Relaxed structures: amorphous Zn49Si29Sn22 oxide

A learned potential made each cell by melting and quenching, and DFT then relaxed it at 0 K.

A cell of the glass, with its volume free (O62Si12Sn9Zn20), relaxed in r2SCAN+rVV10:
103
Lattice="10.9047 0 0 0 10.9047 0 0 0 10.9047" pbc="T T T"
Zn 3.395 2.218 0.174
O 5.877 10.625 0.178
Zn 6.323 1.565 0.434
Sn 2.717 8.498 0.405
O 3.204 10.5 0.425
Sn 9.327 1.901 0.468
O 1.567 1.912 0.616
O 10.228 3.638 0.707
Zn 7.02 9.483 1.259
O 4.795 2.234 1.443
O 7.172 4.463 1.44
O 7.931 0.932 1.557
O 6.508 7.606 1.601
O 1.158 8.353 1.614
O 4.661 5.651 1.768
Zn 4.398 0.154 1.886
O 10.834 5.911 1.919
Zn 7.877 6.238 1.881
O 3.963 8.235 1.985
O 10.38 0.93 2.06
Si 10.641 4.32 2.117
Zn 5.371 3.882 2.331
Si 5.119 7.131 2.288
Sn 1.28 1.646 2.594
Si 0.741 7.182 2.604
O 1.169 3.697 2.762
O 8.29 9.299 2.986
O 2.693 0.435 3.059
O 9.58 3.887 3.242
O 5.793 10.596 3.154
Sn 8.77 0.283 3.277
O 2.045 6.506 3.402
O 10.756 7.863 3.715
O 6.368 3.339 3.921
O 8.044 6.388 3.857
O 5.184 7.034 3.912
O 3.693 3.723 4.045
Zn 7.933 4.384 4.072
Zn 3.408 7.725 4.341
Sn 2.142 4.793 4.511
Sn 9.023 8.078 4.526
O 0.516 1.376 4.609
Si 5.232 10.564 4.649
O 8.608 1.646 4.676
Zn 2.711 0.048 4.923
Zn 10.133 2.999 4.926
O 4.046 9.458 4.942
O 9.774 10.156 4.965
O 4.487 1.065 5.108
Zn 6.423 6.558 5.249
Sn 5.083 3.031 5.383
O 0.637 4.214 5.604
Si 10.87 0.222 5.66
O 3.121 6.128 5.724
O 6.46 10.529 5.737
O 7.395 8.189 5.883
O 8.792 4.133 6.1
O 9.877 7.184 6.111
O 1.325 10.331 6.111
O 6.2 4.91 6.203
Zn 7.937 1.136 6.427
Si 7.029 9.457 6.842
O 6.723 2.574 6.865
O 3.762 3.017 6.86
O 10.241 1.054 6.954
Si 7.402 4.085 6.981
Zn 10.488 4.608 7.228
Si 3.189 6.432 7.315
O 8.152 10.401 7.525
O 4.725 6.906 7.618
O 2.149 7.631 7.642
Zn 3.287 1.366 7.716
Si 10.022 7.506 7.658
O 10.624 9.013 7.966
O 5.985 9.111 8.011
Sn 1.74 9.541 8.013
O 3.539 10.394 7.956
O 2.816 5.207 8.314
O 10.748 6.205 8.334
Si 10.824 1.62 8.419
O 7.768 4.644 8.436
O 8.571 7.598 8.406
O 10.714 3.179 8.5
O 1.371 0.881 8.558
Zn 4.258 3.747 8.562
Si 5.277 7.88 8.789
Zn 9.188 9.963 9.133
O 4.168 1.881 9.408
Zn 1.376 6.159 9.375
O 9.988 0.861 9.704
O 6.414 7.139 9.673
Zn 4.519 10.607 9.714
O 4.162 8.405 9.799
Si 7.992 7.498 9.926
O 5.275 4.527 9.962
O 1.35 9.301 9.966
O 7.72 2.542 10.335
Sn 7.255 4.52 10.351
Zn 1.483 0.244 10.57
O 8.341 8.942 10.581
O 8.472 6.201 10.787
Zn 4.052 5.611 10.861
O 2.419 6.507 10.862

A cell of the glass, with its volume free (O62Si12Sn9Zn20), relaxed in r2SCAN+rVV10:
103
Lattice="10.8306 0 0 0 10.8306 0 0 0 10.8306" pbc="T T T"
O 3.748 4.116 0.167
Sn 2.559 9.544 0.314
O 0.77 1.558 0.434
Zn 2.143 3.002 0.495
Si 8.388 3.228 0.511
Zn 0.136 7.677 0.512
Si 5.448 7.889 0.471
O 9.63 4.312 0.661
Zn 2.861 5.946 0.68
O 4.452 9.128 0.747
O 4.838 6.445 0.849
Zn 5.497 4.328 0.969
O 1.365 4.678 1.233
O 2.002 7.71 1.208
O 5.551 2.192 1.392
O 6.75 8.097 1.483
O 9.496 7.912 1.628
O 9.844 0.094 1.718
Zn 4.082 0.959 1.685
Sn 8.289 9.558 1.654
Si 10.77 4.421 1.918
O 8.07 2.626 2.02
O 2 10.246 2.116
O 2.559 2.1 2.337
Sn 0.775 1.03 2.356
Si 6.698 1.788 2.435
O 7.055 0.211 2.469
O 10.712 2.971 2.724
O 5.994 4.859 2.915
O 10.358 5.564 2.927
Zn 6.472 6.745 3.055
Zn 1.999 8.544 3.066
O 4.56 10.682 3.176
Sn 9.614 7.286 3.559
O 8.332 9.096 3.617
O 6.285 2.409 3.905
Zn 9.383 2.267 3.953
Zn 6.446 9.793 3.991
Zn 2.921 2.633 4.077
O 0.49 8.13 4.065
O 0.111 0.695 4.203
Si 5.939 3.96 4.265
O 8.029 6.382 4.282
O 5.589 7.949 4.293
O 4.328 3.904 4.738
Si 4.013 10.6 4.668
O 1.882 4.295 4.813
Zn 9.414 10.314 4.811
O 3.305 9.054 4.852
O 3.508 6.442 5.011
O 3.008 0.966 5.077
O 8.397 1.063 5.09
Si 4.358 7.822 5.323
O 9.447 3.6 5.541
Si 3.268 4.923 5.496
O 6.683 4.468 5.594
O 5.364 10.506 5.572
Zn 1.225 0.608 5.761
O 10.33 6.056 5.784
O 9.386 8.702 5.892
Zn 0.471 7.923 5.963
Sn 8.36 5.478 6.097
Sn 0.4 4.256 6.176
Zn 8.424 2.295 6.578
O 1.043 9.782 6.583
O 0.937 2.341 6.807
O 4.748 7.8 6.896
Zn 6.331 0.479 6.961
O 3.062 4.646 7.042
O 7.791 7.116 7.255
Si 8.565 8.6 7.281
O 7.394 9.69 7.503
O 1.174 7.408 7.717
O 7.173 1.885 7.838
O 8.396 4.545 7.946
O 2.732 0.856 8.117
O 0.416 4.845 8.07
Zn 6.073 6.731 8.139
Si 1.411 1.82 8.306
Zn 4.299 8.899 8.365
O 9.639 8.769 8.486
Sn 0.738 9.357 8.454
O 5.46 5.026 8.578
O 0.205 0.745 8.721
Zn 6.727 3.522 8.727
O 5.118 10.683 8.692
Si 1.093 6.17 8.756
O 4.659 2.45 8.953
Sn 3.673 4.25 8.967
Si 4.021 0.987 9.154
O 1.909 3.031 9.245
O 2.628 9.057 9.212
Zn 9.511 5.055 9.38
O 2.539 5.921 9.443
Zn 6.874 9.873 9.367
O 5.872 8.072 9.678
O 10.783 6.446 9.899
O 8.875 2.123 10.284
Sn 10.026 0.525 10.538
O 0.463 9.584 10.493
O 8.272 10.201 10.58
O 3.426 0.624 10.652
O 7.144 4.037 10.707

A cell of the glass, with its volume free (O60Si11Sn9Zn20), relaxed in r2SCAN+rVV10:
100
Lattice="10.7083 0 0 0 10.7083 0 0 0 10.7083" pbc="T T T"
O 8.914 10.503 0.014
O 0.382 1.172 0.101
O 5.069 2.958 0.105
O 1.557 9.065 0.173
O 10.463 3.562 0.321
Zn 6.681 4.312 0.377
Si 8.484 7.242 0.354
Zn 3.661 4.175 0.531
Sn 9.091 1.705 0.627
Zn 10.617 9.912 0.822
Si 10.23 5.078 0.855
O 0.955 5.851 0.914
O 9.888 7.908 0.858
O 2.265 2.861 0.98
O 3.761 10.191 1.184
O 7.565 2.74 1.257
Zn 5.237 6.827 1.388
Zn 5.831 1.849 1.459
O 7.443 7.237 1.597
O 3.693 5.483 1.938
O 6.246 10.684 2.034
O 9.552 5.11 2.341
Si 4.839 9.905 2.339
O 6.23 5.018 2.373
O 9.901 2.056 2.571
O 4.974 8.333 2.692
O 9.63 9.975 2.736
O 4.463 2.498 2.823
Sn 2.02 6.023 2.83
Zn 2.212 2.264 2.902
Zn 10.215 8.105 2.91
O 1.414 7.88 3.163
O 1.515 0.474 3.282
O 1.274 4.182 3.275
Sn 7.709 5.933 3.259
Zn 7.717 10.228 3.268
Zn 4.66 4.532 3.54
Sn 10.099 3.697 3.723
O 4.245 10.626 3.712
O 8.945 7.244 4.025
Sn 10.372 0.652 4.071
Si 4.51 1.515 4.133
Zn 2.144 9.501 4.243
O 8.385 4.361 4.473
O 3.177 5.845 4.492
O 8.447 0.742 4.721
Zn 5.141 8.271 4.658
O 6.006 1.575 4.756
O 6.321 6.689 4.908
O 6.801 9.367 4.949
O 3.264 2.05 4.976
O 0.007 2.46 5.147
Zn 7.152 3.14 5.241
O 5.572 4.267 5.28
O 0.391 10.003 5.415
Zn 8.011 7.939 5.548
O 3.452 8.483 5.588
Sn 6.974 0.36 6.134
Si 5.916 5.603 6.142
O 0.777 7.173 6.141
Sn 2.624 6.47 6.297
Zn 3.572 1.501 6.758
O 5.073 0.175 6.922
Si 0.754 10.45 6.948
O 7.435 2.267 7
Zn 0.097 2.974 7.038
O 4.53 5.911 7.005
O 2.361 10.67 6.969
O 1.864 4.623 7.066
O 9.025 7.606 7.075
O 7.111 5.635 7.156
Si 10.614 7.652 7.424
O 10.688 1.027 7.524
Sn 3.851 9.346 7.508
O 7.981 10.219 7.596
O 9.359 4.044 7.75
O 3.799 2.965 7.933
O 0.294 9.197 7.904
O 2.847 7.558 8.074
O 5.448 8.216 8.098
Si 8.168 3.058 8.261
Zn 8.651 5.932 8.299
Si 2.589 3.983 8.355
Zn 7.242 8.72 8.374
O 0.017 6.698 8.733
Zn 9.335 0.176 8.8
Zn 5.354 3.035 8.948
O 1.463 3.044 9.113
O 7.037 3.849 9.096
Sn 4.48 6.682 9.061
O 8.798 2.005 9.316
O 3.534 10.116 9.322
O 3.19 5.042 9.436
O 7.95 7.578 9.614
Zn 0.832 7.393 10.294
O 5.656 5.871 10.418
Si 1.089 2.6 10.646
O 8.976 5.646 10.694
O 3.87 7.823 10.69
Si 3.157 9.307 10.652

A cell of the glass, with its volume free (O62Si12Sn9Zn20), relaxed in r2SCAN+rVV10:
103
Lattice="10.9922 0 0 0 10.9922 0 0 0 10.9922" pbc="T T T"
Si 3.863 10.305 0.108
O 2.041 3.472 0.17
Zn 3.456 4.727 0.203
O 4.43 6.738 0.169
O 9.131 6.879 0.164
O 9.175 0.604 0.345
O 7.843 9.546 0.56
O 4.76 0.581 0.735
O 9.984 3.284 0.721
Sn 6.838 0.386 1.009
O 7.014 2.41 1.01
Zn 0.652 4.363 1.262
O 0.595 7.525 1.542
Zn 8.051 7.651 1.477
O 3.705 9.54 1.518
Zn 5.297 3.148 1.555
Si 5.04 6.349 1.63
O 6.64 6.295 1.783
O 4.422 4.848 1.902
O 4.588 7.344 2.833
O 6.335 10.717 2.815
Si 0.676 8.272 2.933
Sn 4.2 10.988 2.889
O 2.237 0.488 3.018
O 4.672 2.023 3.002
O 1.167 4.542 3.044
O 0.046 9.791 2.963
O 2.215 8.51 3.329
O 8.078 8.01 3.393
Si 0.844 0.017 3.713
Zn 1.243 2.805 3.701
O 10.906 1.379 3.751
Zn 6.715 6.391 3.825
Si 3.618 8.062 3.905
Zn 7.653 9.758 3.872
O 0.134 7.301 4.126
Zn 1.491 5.862 4.396
O 4.325 9.47 4.441
O 8.307 5.457 4.483
O 5.467 4.841 4.64
Sn 4.552 3.084 4.725
Zn 9.313 7.179 4.668
Zn 9.316 1.541 4.877
O 2.675 2.545 4.92
O 7.738 2.757 4.923
O 3.223 6.875 4.988
O 8.7 10.681 5.108
O 1.096 10.508 5.245
Si 8.355 4.168 5.427
O 6.076 7.303 5.492
O 9.961 3.771 5.645
O 5.241 1.52 5.714
O 1.326 4.895 6.094
Sn 4.686 6.066 6.201
Zn 5.457 8.887 6.268
O 9.069 8.416 6.542
Zn 6.941 1.779 6.605
O 3.925 4.235 6.601
Si 10.831 4.744 6.646
O 10.035 6.156 6.567
Si 1.203 0.141 6.733
O 0.678 1.677 6.745
Zn 2.085 3.088 6.669
Zn 4.294 0.388 6.866
O 7.82 4.438 6.961
O 8.798 1.303 7.088
Sn 9.111 10.328 7.071
O 6.012 10.397 7.195
O 2.627 10.856 7.429
O 4.232 7.665 7.522
Si 9.459 7.261 7.628
O 0.097 10.334 7.686
Zn 10.268 2.201 8.059
O 5.969 2.614 8.138
O 10.857 4.106 8.129
O 5.702 5.49 8.069
Si 7.314 5.317 8.232
O 8.043 6.75 8.236
O 2.681 2.817 8.541
Sn 4.392 3.87 8.537
O 10.572 7.581 8.683
O 8.473 9.95 9.016
Zn 6.29 10.081 9.037
O 3.147 5.46 9.227
Zn 1.376 4.414 9.37
Sn 3.67 7.477 9.43
Zn 1.145 9.987 9.415
O 8.835 2.412 9.544
O 7.597 4.636 9.685
O 0.179 1.542 9.871
Sn 6.876 2.674 9.936
O 1.887 8.182 9.903
O 6.686 0.652 10.027
O 4.642 9.348 9.963
Zn 2.129 1.819 10.207
O 5.018 3.514 10.449
O 2.549 10.963 10.403
O 0.29 5.45 10.618
Sn 0.032 7.444 10.646
O 10.55 9.485 10.64
Si 9.063 10.096 10.563
Si 9.873 2.002 10.733
Zn 9.243 4.982 10.803

A cell of the glass, with its volume free (O62Si12Sn9Zn20), relaxed in r2SCAN+rVV10:
103
Lattice="11.0323 0 0 0 11.0323 0 0 0 11.0323" pbc="T T T"
Sn 2.865 6.371 0.135
O 7.25 6.698 0.061
Zn 8.775 1.71 0.195
Zn 2.248 3.281 0.265
Zn 9.411 9.457 0.289
Sn 5.814 5.44 0.425
Zn 4.911 8.978 0.517
Si 1.74 9.515 0.502
O 1.628 7.861 0.6
O 3.933 2.494 0.802
O 6.918 1.884 0.931
O 10.657 5.753 1.039
O 4.568 6.964 0.986
O 8.888 3.45 1.115
O 0.241 9.868 1.173
O 3.184 9.884 1.184
O 2.069 4.992 1.366
O 6.392 9.608 1.462
Si 7.464 3.131 1.822
O 6.412 4.359 1.949
Si 0.608 5.17 2.232
O 8.839 9.22 2.225
Si 3.87 2.073 2.388
O 0.325 3.584 2.615
O 2.459 1.272 2.667
O 5.106 1.139 2.825
Si 7.236 9.439 2.782
Sn 10.621 9.472 3.146
Zn 3.068 10.475 3.067
O 7.981 2.488 3.247
O 3.696 3.394 3.325
O 1.548 9.278 3.365
O 0.514 6.081 3.517
Zn 9.809 3.021 3.666
O 6.85 8.106 3.669
Zn 1.661 2.671 3.789
O 7.182 10.643 3.885
O 10.158 0.153 4.02
Sn 6.47 1.454 4.256
O 6.171 3.356 4.891
Zn 10.157 6.421 4.898
O 10.671 8.343 4.851
O 3.324 10.091 5.017
O 0.167 2.164 5.078
O 9.651 4.304 5.158
O 4.758 5.417 5.244
O 8.052 6.309 5.2
O 3.037 7.348 5.184
Si 7.177 7.653 5.192
Sn 4.192 3.55 5.285
Sn 1.655 8.76 5.288
Si 10.671 0.646 5.485
O 4.412 1.384 5.501
O 2.184 3.657 5.52
Zn 7.649 4.464 5.582
Si 4.29 6.747 5.943
O 8.047 8.778 5.968
O 0.802 10.673 6.04
O 7.137 1.261 6.095
O 5.737 7.596 6.071
Sn 0.339 4.052 6.175
Si 3.994 10.984 6.19
Zn 7.173 10.435 6.261
O 0.421 6.001 6.525
O 9.588 0.893 6.636
O 5.254 10.235 6.88
Zn 6.247 2.358 7.332
O 4.482 3.365 7.325
O 1.816 8.57 7.298
O 2.951 0.263 7.464
O 7.377 4.023 7.526
O 3.981 6.55 7.59
Zn 1.687 6.705 7.771
Zn 8.807 8.693 7.754
O 0.071 3.575 8.055
Sn 1.23 10.291 8.121
Zn 5.619 7.878 8.164
Zn 3.672 1.823 8.33
O 10.335 9.703 8.326
O 7.69 10.393 8.279
Zn 4.206 4.815 8.449
O 7.56 7.298 8.478
Sn 9.331 0.481 8.559
O 0.384 1.078 8.73
Zn 5.799 10.538 8.867
O 5.464 1.408 9.001
Si 7.867 3.898 9.043
Si 0.79 2.615 9.119
O 8.635 2.467 9.288
O 2.399 2.84 9.275
O 8.848 5.195 9.543
O 1.597 6.152 9.61
O 5.095 8.942 9.62
Si 8.243 6.764 9.842
O 1.789 9.97 9.995
O 6.563 4.028 10.054
O 4.147 5.007 10.337
O 9.478 7.755 10.252
O 9.281 0.112 10.53
O 0.341 2.974 10.65
Zn 0.139 6.997 10.629
Zn 5.525 2.196 10.721
Zn 10.081 4.338 10.958

A cell of the glass, with its volume free (O62Si12Sn9Zn20), relaxed in r2SCAN+rVV10:
103
Lattice="11.0231 0 0 0 11.0231 0 0 0 11.0231" pbc="T T T"
O 4.814 3.748 0.14
O 6.832 6.643 0.133
O 7.447 1.604 0.261
O 2.692 5.328 0.256
Sn 8.915 6.235 0.315
O 4.854 0.712 0.523
O 7.989 4.397 0.486
Si 2.811 6.925 0.615
Si 0.964 2.631 0.702
Si 5.859 7.873 0.667
O 4.383 7.231 0.872
Sn 1.022 10.456 0.942
O 10.993 3.83 1.147
Si 3.526 4.178 1.061
O 2.506 2.927 1.216
O 9.133 8.19 1.166
O 0.413 1.262 1.364
O 2.882 9.749 1.486
Zn 8.035 2.837 1.694
Zn 6.232 0.561 1.863
O 1.983 7.148 2.015
O 6.419 8.564 1.998
O 9.801 5.933 2.166
O 4.001 4.85 2.429
Si 10.395 4.442 2.525
O 0.423 9.581 2.605
Zn 10.371 7.941 2.677
O 7.446 1.586 3.107
O 9.27 3.447 3.101
Zn 2.199 8.859 3.125
O 5.602 10.728 3.511
O 0.572 4.539 3.593
Zn 1.618 6.136 3.669
Si 4.565 5.449 3.83
O 5.289 6.866 3.793
Sn 5.73 8.786 3.85
Zn 9.018 1.785 4.273
O 5.6 4.283 4.282
O 0.308 7.511 4.314
O 3.626 9.116 4.387
Zn 6.429 0.892 4.724
O 3.185 5.596 4.737
O 7.479 8.791 4.873
Zn 0.247 3.813 5.354
O 3.07 0.619 5.549
O 10.443 2.072 5.539
O 8.16 0.292 5.647
Si 3.465 10.055 5.745
Zn 1.276 1.342 5.821
Si 8.269 9.719 5.953
O 1.996 3.15 6.101
Sn 6.09 4.067 6.141
O 9.857 9.21 6.128
O 5.904 2.018 6.221
O 0.709 5.594 6.163
Sn 10.761 7.326 6.199
O 5 9.977 6.357
Sn 2.575 5.047 6.64
O 2.244 9.409 6.591
Zn 3.821 2.058 6.736
O 8.01 3.814 6.673
O 6.165 5.957 6.721
O 9.138 6.337 6.932
O 4.294 4.032 7.001
O 3.643 6.835 7.311
Zn 0.433 9.941 7.336
O 7.666 9.425 7.47
O 0.621 0.753 7.649
Zn 10.142 2.007 7.597
Zn 7.183 1.878 7.694
Si 8.844 4.85 7.655
Si 5.135 6.473 7.857
O 0.557 8.048 7.926
O 10.147 3.96 8.004
Zn 7.937 7.484 8.126
Zn 2.675 8.292 8.238
Sn 5.765 9.711 8.213
O 5.966 7.753 8.396
O 2.103 4.891 8.566
O 3.638 2 8.728
O 8.746 1.37 8.806
O 7.991 5.408 8.941
O 3.881 9.791 8.856
Zn 1.864 1.329 9.049
O 6.288 3.09 8.999
O 6.46 0.358 9.111
Zn 3.691 3.958 9.088
O 4.976 5.545 9.194
Zn 0.444 4.471 9.419
O 8.915 7.896 9.742
Zn 0.426 7.543 9.808
Si 7.859 0.718 10.009
Zn 5.136 1.862 10.056
O 0.888 2.675 10.106
Sn 6.493 4.661 10.196
O 2.309 7.801 10.348
O 10.632 5.938 10.373
O 2.094 10.994 10.376
O 5.66 9.105 10.628
O 10.885 9.393 10.632
O 8.452 10.384 10.646
Si 9.299 9.051 10.804
Sn 3.891 10.16 10.853
